Relaxed surfaces of Ba3LaRu2O9 (P63/mmc)

Miller indices refer to the conventional cell with roughly a = 6.0 Å, c = 14.9 Å. A slab's termination, or an adsorbate's site, needn't be the most stable one. Unless it was free, the lattice is the bulk crystal's, which may come from another functional.

A (10-10) slab (18 Ba, 6 La, 54 O and 12 Ru atoms), relaxed in r2SCAN with the first 44 atoms held:
90
Lattice="5.9604 0 0 0 15.138 0 0 0 31.2855" pbc="T T F"
O 1.393 1.461 12.145
O 4.567 1.461 12.145
O 1.393 6.108 12.145
O 4.567 6.108 12.145
O 0 3.785 12.955
La 2.98 0 13.062
Ba 2.98 3.785 13.062
La 2.98 7.569 13.062
Ba 2.98 11.354 13.062
O 0 11.354 13.168
O 1.393 9.03 13.978
O 4.567 9.03 13.978
O 1.393 13.677 13.978
O 4.567 13.677 13.978
Ba 0 1.697 14.782
Ba 0 5.872 14.782
Ru 0 10.07 14.782
Ru 0 12.637 14.782
O 2.98 1.461 14.894
O 2.98 6.108 14.894
O 1.398 11.354 15.59
O 4.562 11.354 15.59
O 1.582 3.785 15.696
O 4.378 3.785 15.696
O 0 9.03 16.391
O 0 13.677 16.391
Ru 2.98 2.501 16.503
Ru 2.98 5.068 16.503
Ba 2.98 9.266 16.503
Ba 2.98 13.441 16.503
O 1.587 1.461 17.307
O 4.373 1.461 17.307
O 1.587 6.108 17.307
O 4.373 6.108 17.307
O 2.98 3.785 18.117
La 0 0 18.224
Ba 0 3.785 18.224
La 0 7.569 18.224
Ba 0 11.354 18.224
O 2.98 11.354 18.33
O 1.587 9.03 19.14
O 4.373 9.03 19.14
O 1.587 13.677 19.14
O 4.373 13.677 19.14
La 0 7.57 8.004
O 2.98 11.33 8.092
Ba 0 11.663 8.25
O 1.561 8.832 8.654
O 4.4 8.832 8.654
O 1.562 13.709 8.966
O 4.399 13.709 8.966
Ru 2.98 9.962 9.517
Ru 2.98 12.681 9.594
Ba 2.98 1.019 9.696
O 0 6.161 9.658
O 0 1.352 9.794
Ba 2.98 5.878 9.982
O 1.619 11.271 10.367
O 4.341 11.271 10.367
O 1.42 3.798 10.57
O 4.541 3.798 10.57
O 2.98 8.872 11.09
O 2.98 13.766 11.224
Ru 0 2.467 11.257
Ru 0 5.019 11.335
Ba 0 13.831 11.259
Ba 0 9.324 11.387
Ba 2.98 1.754 19.899
Ba 2.98 6.262 20.027
Ru 2.98 10.036 20.028
Ru 2.98 12.588 19.951
O 0 6.198 20.061
O 0 1.301 20.196
O 1.561 11.368 20.716
O 4.4 11.368 20.716
O 1.361 3.701 20.918
O 4.6 3.701 20.918
Ba 0 13.449 21.304
O 2.98 8.922 21.491
Ba 0 8.588 21.589
O 2.98 13.73 21.628
Ru 0 5.112 21.691
Ru 0 2.391 21.769
O 1.419 6.14 22.319
O 4.542 6.14 22.319
O 1.42 1.262 22.632
O 4.541 1.262 22.632
Ba 2.98 4.092 23.034
O 0 3.76 23.193
La 2.98 0 23.283

A (10-12) slab (30 Ba, 10 La, 90 O and 20 Ru atoms), relaxed in r2SCAN with the first 56 atoms held:
150
Lattice="5.9604 0 0 0 18.3231 0 0 0 38.2273" pbc="T T F"
O 1.393 11.321 14.915
O 4.567 11.321 14.915
O 1.398 14.149 14.893
O 4.562 14.149 14.893
Ba 2.98 16.388 15.315
O 0 16.521 15.54
Ru 0 14.754 16.283
O 1.587 1.127 16.429
O 4.373 1.127 16.429
Ba 2.98 6.257 16.736
O 0 6.516 16.777
O 0 12.785 16.894
Ba 0 3.563 16.981
Ba 2.98 12.725 16.981
O 2.98 3.503 17.069
O 2.98 9.772 17.186
Ba 0 10.031 17.227
O 1.393 15.161 17.534
O 4.567 15.161 17.534
Ru 2.98 1.534 17.68
O 2.98 18.091 18.422
Ba 0 18.223 18.648
O 1.587 4.967 19.048
O 4.373 4.967 19.048
O 1.582 2.139 19.07
O 4.378 2.139 19.07
Ru 2.98 3.654 19.126
La 0 6.69 19.114
Ru 2.98 9.726 19.102
La 2.98 15.852 19.114
O 1.587 8.413 19.18
O 4.373 8.413 19.18
O 1.582 11.241 19.158
O 4.378 11.241 19.158
Ba 0 13.48 19.579
O 2.98 13.612 19.805
Ru 2.98 11.846 20.547
O 1.393 16.542 20.694
O 4.567 16.542 20.694
Ba 0 3.349 21.001
O 2.98 3.608 21.041
Ba 2.98 0.655 21.246
Ba 0 9.817 21.246
O 2.98 9.877 21.158
O 0 0.595 21.334
O 0 6.864 21.451
Ba 2.98 7.123 21.491
O 1.587 12.253 21.798
O 4.373 12.253 21.798
Ru 0 16.949 21.945
O 0 15.182 22.687
Ba 2.98 15.315 22.913
O 1.393 2.059 23.312
O 4.567 2.059 23.312
O 1.398 17.554 23.334
O 4.562 17.554 23.334
O 1.509 7.071 8.234
O 4.451 7.071 8.234
Ba 0 9.202 8.662
O 2.98 9.4 8.653
O 2.98 15.904 8.707
Ba 0 16.057 9.067
Ru 2.98 7.476 9.216
O 2.98 5.637 10.034
Ba 0 5.972 10.21
Ru 2.98 15.705 10.519
La 2.98 3.463 10.555
Ru 2.98 9.613 10.626
O 1.526 10.879 10.573
O 4.434 10.879 10.573
La 0 12.595 10.587
O 1.53 14.386 10.598
O 4.43 14.386 10.598
O 1.579 8.111 10.723
O 4.381 8.111 10.723
O 1.513 17.191 10.76
O 4.447 17.191 10.76
O 2.98 1.272 11.293
Ba 0 1.151 11.569
O 1.364 3.886 11.974
O 4.597 3.886 11.974
Ru 2.98 17.795 12.027
Ba 0 9.373 12.579
O 2.98 9.675 12.571
O 2.98 15.835 12.647
Ba 2.98 6.562 12.709
O 0 6.359 12.803
Ba 0 15.675 12.769
O 0 12.687 12.875
Ba 2.98 12.924 12.878
Ru 0 4.388 13.343
O 1.601 18.222 13.318
O 4.359 18.222 13.318
O 0 2.589 14.025
Ba 2.98 2.744 14.325
O 1.371 4.991 14.755
O 4.589 4.991 14.755
Ru 0 6.519 14.84
O 1.396 7.843 14.771
O 4.564 7.843 14.771
Ru 0 12.635 14.834
La 0 0.421 14.939
La 2.98 9.586 14.858
La 0 12.96 23.288
Ru 0 0.745 23.393
La 2.98 3.794 23.37
Ru 0 6.861 23.388
O 1.396 5.537 23.457
O 4.564 5.537 23.457
O 1.371 8.389 23.472
O 4.589 8.389 23.472
Ba 2.98 10.636 23.902
O 0 10.791 24.203
Ru 0 8.992 24.884
O 1.601 13.481 24.91
O 4.359 13.481 24.91
Ba 2.98 0.456 25.349
O 0 0.693 25.352
O 0 7.021 25.425
Ba 2.98 6.818 25.518
Ba 0 16.028 25.459
Ba 0 4.007 25.648
O 2.98 15.868 25.58
O 2.98 3.705 25.656
Ru 2.98 13.908 26.201
O 1.364 9.494 26.254
O 4.597 9.494 26.254
Ba 0 12.229 26.658
O 2.98 12.109 26.934
O 1.579 5.27 27.504
O 4.381 5.27 27.504
O 1.513 14.513 27.468
O 4.447 14.513 27.468
La 0 0.786 27.64
Ru 2.98 3.767 27.601
O 1.53 17.318 27.63
O 4.43 17.318 27.63
O 1.526 2.501 27.655
O 4.434 2.501 27.655
La 2.98 9.917 27.673
Ru 2.98 15.998 27.708
Ba 0 7.408 28.018
O 2.98 7.744 28.193
Ru 2.98 5.904 29.011
Ba 0 15.647 29.16
O 2.98 15.8 29.52
O 2.98 3.981 29.574
Ba 0 4.178 29.566
O 1.509 6.309 29.993
O 4.451 6.309 29.993

A (11-24) slab (48 Ba, 16 La, 144 O and 32 Ru atoms), relaxed in r2SCAN with the first 88 atoms held:
240
Lattice="10.3236 0 0 0 19.2682 0 0 0 34.3785" pbc="T T F"
Ba 1.721 5.436 13.823
Ba 8.603 15.07 13.823
O 2.634 8.055 13.872
O 7.69 17.689 13.872
O 7.796 7.941 14.017
O 2.528 17.575 14.017
Ba 3.441 0.926 14.065
Ba 6.882 10.56 14.065
O 8.491 1.112 14.211
O 1.833 10.746 14.211
Ru 8.603 6.068 14.321
Ru 1.721 15.702 14.321
O 9.407 4.388 14.772
O 0.916 14.023 14.772
O 4.245 4.268 14.924
O 6.078 13.902 14.924
La 0 2.259 15.115
Ba 5.162 7.076 15.115
O 10.217 7.076 15.115
La 0 11.893 15.115
O 0.106 16.71 15.115
Ba 5.162 16.71 15.115
O 6.078 0.25 15.306
O 4.245 9.884 15.306
O 0.916 0.13 15.458
O 9.407 9.764 15.458
Ru 8.603 8.084 15.909
Ru 1.721 17.718 15.909
O 1.833 3.407 16.019
O 8.491 13.041 16.019
Ba 6.882 3.592 16.165
O 7.796 6.211 16.213
Ba 3.441 13.226 16.165
O 2.528 15.845 16.213
O 2.634 6.097 16.358
Ba 1.721 8.716 16.406
O 7.69 15.731 16.358
Ba 8.603 18.35 16.406
O 6.994 8.902 16.553
O 3.329 18.536 16.553
Ru 3.441 4.224 16.663
Ru 6.882 13.858 16.663
O 4.245 2.545 17.113
O 6.078 12.179 17.113
O 9.407 2.425 17.265
O 0.916 12.059 17.265
La 5.162 0.415 17.456
Ba 0 5.232 17.456
O 5.055 5.232 17.456
La 5.162 10.049 17.456
Ba 0 14.866 17.456
O 5.268 14.866 17.456
O 9.407 8.04 17.647
O 0.916 17.674 17.647
O 4.245 7.92 17.8
O 6.078 17.554 17.8
Ru 3.441 6.24 18.25
Ru 6.882 15.874 18.25
O 6.994 1.563 18.36
O 3.329 11.197 18.36
Ba 1.721 1.748 18.506
Ba 8.603 11.383 18.506
O 2.634 4.367 18.555
O 7.69 14.002 18.555
O 7.796 4.253 18.699
Ba 6.882 6.872 18.748
O 2.528 13.888 18.699
Ba 3.441 16.507 18.748
O 1.833 7.058 18.894
O 8.491 16.692 18.894
Ru 8.603 2.381 19.004
Ru 1.721 12.015 19.004
O 9.407 0.701 19.454
O 0.916 10.335 19.454
O 4.245 0.581 19.607
O 6.078 10.215 19.607
Ba 5.162 3.389 19.798
O 10.217 3.389 19.798
La 0 8.206 19.798
O 0.106 13.023 19.798
Ba 5.162 13.023 19.798
La 0 17.84 19.798
O 4.245 6.196 19.989
O 6.078 15.83 19.989
O 9.407 6.076 20.141
O 0.916 15.71 20.141
Ru 8.603 4.397 20.592
Ru 1.721 14.031 20.592
O 6.186 3.673 7.477
O 4.138 13.307 7.477
O 0.791 0.447 8.073
O 9.533 10.081 8.073
La 5.5 7.636 8.231
La 4.824 17.271 8.231
Ba 0.264 3.058 8.315
Ba 10.06 12.692 8.315
O 1.333 5.443 8.544
O 8.99 15.077 8.544
Ru 6.901 3.901 9.019
Ru 3.423 13.535 9.019
O 6.071 5.869 9.111
O 6.912 9.017 9.053
O 4.253 15.503 9.111
O 3.412 18.651 9.053
O 7.723 2.096 9.252
Ba 1.59 9.394 9.288
O 2.6 11.73 9.252
Ba 8.734 19.028 9.288
O 8.574 4.6 9.396
O 1.75 14.234 9.396
O 2.571 2.203 9.488
O 7.753 11.837 9.488
Ru 1.738 0.273 9.645
Ru 8.586 9.907 9.645
Ba 3.391 4.914 9.847
Ba 6.932 14.548 9.847
O 4.106 8.073 10.008
O 6.217 17.707 10.008
La 10.286 6.049 10.194
O 9.365 8.208 10.162
La 0.037 15.683 10.194
O 0.958 17.843 10.162
Ba 5.116 1.104 10.521
Ba 5.208 10.739 10.521
O 0.156 1.22 10.563
O 5.94 3.63 10.587
O 10.168 10.854 10.563
O 4.383 13.264 10.587
O 0.836 3.911 11.006
O 9.488 13.545 11.006
Ru 1.738 2.244 11.333
O 1.8 7.117 11.315
Ru 8.586 11.878 11.333
O 8.524 16.751 11.315
Ba 6.966 7.343 11.525
Ba 3.358 16.977 11.525
O 2.607 0.386 11.569
O 7.717 10.021 11.569
O 7.728 0.163 11.707
O 2.595 9.797 11.707
Ba 8.666 2.824 11.788
Ba 1.658 12.458 11.788
Ru 3.409 7.939 11.917
Ru 6.915 17.573 11.917
O 3.288 3.105 12.046
O 7.035 12.739 12.046
O 4.274 6.252 12.276
O 6.049 15.886 12.276
O 9.357 6.133 12.556
O 0.966 15.767 12.556
O 5.031 8.926 12.711
O 5.293 18.56 12.711
La 5.198 4.11 12.819
Ba 10.283 8.907 12.791
La 5.125 13.744 12.819
Ba 0.041 18.541 12.791
O 0.949 2.073 13.062
O 9.375 11.707 13.062
O 6.063 1.958 13.151
O 4.261 11.592 13.152
Ru 6.893 0.292 13.571
Ru 3.431 9.926 13.571
O 6.997 5.236 13.685
O 3.326 14.87 13.685
O 8.475 9.391 20.662
O 1.849 19.025 20.662
Ba 3.464 9.481 20.781
Ba 6.859 19.115 20.781
O 7.783 2.534 20.894
O 2.541 12.168 20.894
O 2.633 2.463 21.124
O 7.69 12.097 21.124
Ba 1.704 5.158 21.217
Ba 8.619 14.792 21.217
O 7.014 5.228 21.25
O 3.31 14.862 21.25
Ru 3.427 0.579 21.358
Ru 6.897 10.214 21.358
O 6.054 8.537 21.788
O 4.27 18.171 21.788
O 0.721 8.151 21.954
O 9.603 17.785 21.954
Ba 10.308 1.567 22.079
La 5.182 6.392 22.077
Ba 0.015 11.201 22.079
La 5.141 16.026 22.077
O 5.025 1.583 22.181
O 5.298 11.217 22.181
O 9.421 4.342 22.364
O 0.903 13.976 22.364
O 4.257 4.273 22.733
O 3.161 7.26 22.726
O 6.066 13.907 22.733
O 7.163 16.894 22.726
Ru 3.422 2.558 23.077
Ba 8.68 7.597 23.084
Ru 6.901 12.192 23.077
Ba 1.644 17.231 23.084
O 7.876 0.438 23.192
O 2.529 0.662 23.204
O 2.447 10.072 23.192
O 7.795 10.296 23.204
Ba 6.808 3.138 23.515
Ba 3.516 12.772 23.515
Ru 1.666 8.153 23.647
Ru 8.657 17.787 23.647
O 1.829 3.428 23.859
O 8.495 13.062 23.859
O 0.879 6.395 24.106
O 9.445 16.029 24.106
O 5.835 6.669 24.311
O 4.488 16.303 24.311
Ba 5.086 9.438 24.447
Ba 5.238 19.072 24.447
La 10.107 4.44 24.525
La 0.216 14.074 24.525
O 0.128 9.137 24.568
O 10.196 18.771 24.569
O 9.513 2.22 24.735
O 0.811 11.854 24.735
O 4.144 2.306 24.773
O 6.179 11.94 24.773
Ru 8.465 0.513 25.03
Ba 3.369 5.719 25.023
Ru 1.859 10.147 25.03
Ba 6.955 15.353 25.023
O 8.068 5.531 25.134
O 2.256 15.165 25.134
O 2.796 8.316 25.284
O 7.528 17.95 25.284
Ba 1.63 1.088 25.51
Ba 8.694 10.722 25.51
O 7.077 1.441 25.699
O 3.246 11.075 25.699
Ru 6.802 6.642 25.936
O 7.331 8.379 25.852
Ru 3.522 16.276 25.936
O 2.993 18.013 25.852
O 5.573 6.014 26.976
O 4.75 15.649 26.976
